CsInOS (Pmm2)

The formula and the starting structure were drawn at random, so another structure may well be more stable.

How was it computed?
The geometry is from PBE (Quantum ESPRESSO, 50 Ry cutoff) under symmetry constraints. Single-point runs followed with the hybrid HSE06@PBE (GPAW) and r2SCAN (GPAW). Values from the machine-learned potential MACE-MPA-0 follow a separate relaxation.

Computing times, on virtual CPUs of a shared server
Method | k-points | One run
PBE (Quantum ESPRESSO) | 8×7×4 | not given
r2SCAN (GPAW) | 8×7×4 | 4.8 min on 2 CPUs
HSE06@PBE (GPAW) | 4×4×2 | 90 s on 2 CPUs
MACE-MPA-0 | n/a | under 1 s on 1 CPU
One run is the wall time to compute the 4-atom cell from scratch, at fixed geometry with those k-points, plus any analysis of its bands, orbitals and charges, which differs between methods.

A machine-learned potential finds that this structure, once disturbed, distorts and gains at least 51 meV per atom. The formation energy's elemental references include the S8 molecule.

Where are the atoms?
data_CsInOS
_symmetry_space_group_name_H-M 'Pmm2'
_symmetry_Int_Tables_number 25
_cell_length_a 3.661
_cell_length_b 4.146
_cell_length_c 7.341
_cell_angle_alpha 90
_cell_angle_beta 90
_cell_angle_gamma 90
loop_
_atom_site_label
_atom_site_fract_x
_atom_site_fract_y
_atom_site_fract_z
O1 0.5 0 0.8255
S1 0 0.5 0.1683
In1 0 0 0.9797
Cs1 0.5 0.5 0.5563

In has 2 O at 2.15 and 2 S at 2.49 Å.

What is known of its stability?
At 0 K, MACE-MPA-0 finds it unstable against strain.

What does the calculation predict?
Band gap (eV): PBE gives 0.30, HSE06@PBE gives 1.21, r2SCAN gives 0.63
Formation energy (eV/atom): PBE gives −1.053, MACE-MPA-0 gives −1.079
Volume per atom (Å³): PBE gives 27.85, MACE-MPA-0 gives 28.20
Harmonic-mean electron mass (m_e): PBE gives 0.294

In PBE the gap is indirect; the valence edge is mainly S p.